Relaxed surfaces of Ti8ON (P4/mmm)

Miller indices refer to the conventional cell with roughly a = 4.2 Å, c = 8.3 Å. A slab's termination, or an adsorbate's site, needn't be the most stable one. Unless it was free, the lattice is the bulk crystal's, which may come from another functional.

A (001) slab (2 N, 2 O and 16 Ti atoms, net moment 1.1 μB), relaxed in r2SCAN with the first 10 atoms held:
20
Lattice="4.2619 0 0 0 4.2619 0 0 0 28.5305" pbc="T T F"
Ti 2.131 0 6.209
Ti 0 2.131 6.208
Ti 0 0 7.93
Ti 2.131 2.131 7.957
O 0 0 10.018
Ti 2.131 0 10.018
Ti 0 2.131 10.018
N 2.131 2.131 10.018
Ti 0 0 12.095
Ti 2.131 2.131 12.064
Ti 2.131 0 13.936
Ti 0 2.131 13.932
Ti 0 0 15.749
Ti 2.131 2.131 15.788
O 0 0 17.816
N 2.131 2.131 17.823
Ti 2.131 0 17.894
Ti 0 2.131 17.894
Ti 2.131 2.131 19.84
Ti 0 0 19.88

A (001) slab (2 N, 2 O and 16 Ti atoms, net moment 1.9 μB), relaxed in r2SCAN with the first 10 atoms held:
20
Lattice="4.2619 0 0 0 4.2619 0 0 0 28.5305" pbc="T T F"
Ti 0 0 6.128
Ti 2.131 2.131 6.17
Ti 2.131 0 8.115
Ti 0 2.131 8.117
O 0 0 8.19
N 2.131 2.131 8.186
Ti 2.131 2.131 10.223
Ti 0 0 10.254
Ti 2.131 0 12.095
Ti 0 2.131 12.095
Ti 0 0 13.934
Ti 2.131 2.131 13.961
O 0 0 15.961
N 2.131 2.131 15.967
Ti 2.131 0 16.102
Ti 0 2.131 16.098
Ti 0 0 18.105
Ti 2.131 2.131 18.076
Ti 2.131 0 19.835
Ti 0 2.131 19.83

A (001) slab with F added as an adsorbate (1 F, 4 N, 4 O and 32 Ti atoms, net moment 0.9 μB), relaxed in r2SCAN with the first 20 atoms held:
41
Lattice="4.2619 4.2619 0 -4.2619 4.2619 0 0 0 28.5305" pbc="T T F"
Ti 0 2.131 6.208
Ti -2.131 4.262 6.209
Ti 2.131 4.262 6.209
Ti 0 6.393 6.208
Ti 0 0 7.93
Ti 0 4.262 7.93
Ti -2.131 2.131 7.957
Ti 2.131 2.131 7.957
O 0 0 10.018
N -2.131 2.131 10.018
Ti 0 2.131 10.018
N 2.131 2.131 10.018
Ti -2.131 4.262 10.018
O 0 4.262 10.018
Ti 2.131 4.262 10.018
Ti 0 6.393 10.018
Ti 0 0 12.095
Ti -2.131 2.131 12.064
Ti 2.131 2.131 12.064
Ti 0 4.262 12.095
Ti -0.004 2.128 13.935
Ti -2.138 4.255 13.935
Ti 2.134 4.266 13.94
Ti 0.006 6.399 13.934
Ti -0.004 4.263 15.748
Ti -0.004 0.007 15.763
Ti -2.127 2.129 15.803
Ti -2.126 6.387 15.783
O -0.003 0.004 17.834
N -2.13 2.131 17.846
O 0.001 4.261 17.796
N -2.126 6.388 17.797
Ti -0.009 2.129 17.908
Ti -2.134 4.26 17.929
Ti 2.133 4.271 17.906
Ti 0.003 6.397 17.926
Ti 2.074 2.191 19.804
Ti 0.122 4.143 19.845
Ti 2.053 6.469 19.892
Ti 0.063 8.459 19.906
F -3.227 3.228 21.338

A (001) slab with F added as an adsorbate (1 F, 4 N, 4 O and 32 Ti atoms, net moment 4.2 μB), relaxed in r2SCAN with the first 20 atoms held:
41
Lattice="4.2619 4.2619 0 -4.2619 4.2619 0 0 0 28.5305" pbc="T T F"
Ti 0 0 6.128
Ti 0 4.262 6.128
Ti -2.131 2.131 6.17
Ti 2.131 2.131 6.17
Ti 0 2.131 8.117
Ti -2.131 4.262 8.115
Ti 2.131 4.262 8.115
Ti 0 6.393 8.117
O 0 0 8.19
N -2.131 2.131 8.186
N 2.131 2.131 8.186
O 0 4.262 8.19
Ti -2.131 2.131 10.223
Ti 2.131 2.131 10.223
Ti 0 0 10.254
Ti 0 4.262 10.254
Ti 0 2.131 12.095
Ti -2.131 4.262 12.095
Ti 2.131 4.262 12.095
Ti 0 6.393 12.095
Ti 0.009 4.271 13.938
Ti 4.253 4.253 13.935
Ti 2.141 2.141 13.959
Ti 2.121 6.382 13.963
Ti 0 2.131 16.042
N 2.138 2.137 15.966
Ti -2.131 4.262 16.043
O 0.007 4.268 15.976
O 4.256 4.255 15.966
N 2.124 6.386 15.974
Ti 2.13 4.262 16.152
Ti 0.001 6.391 16.15
Ti -2.067 2.194 18.083
Ti -0.061 4.2 18.111
Ti -4.214 4.308 18.087
Ti -2.18 6.343 18.063
Ti 2.12 4.274 19.676
Ti 0.013 6.381 19.676
Ti 0.057 2.072 20.028
Ti -2.187 4.317 20.029
F 1.072 1.072 21.45
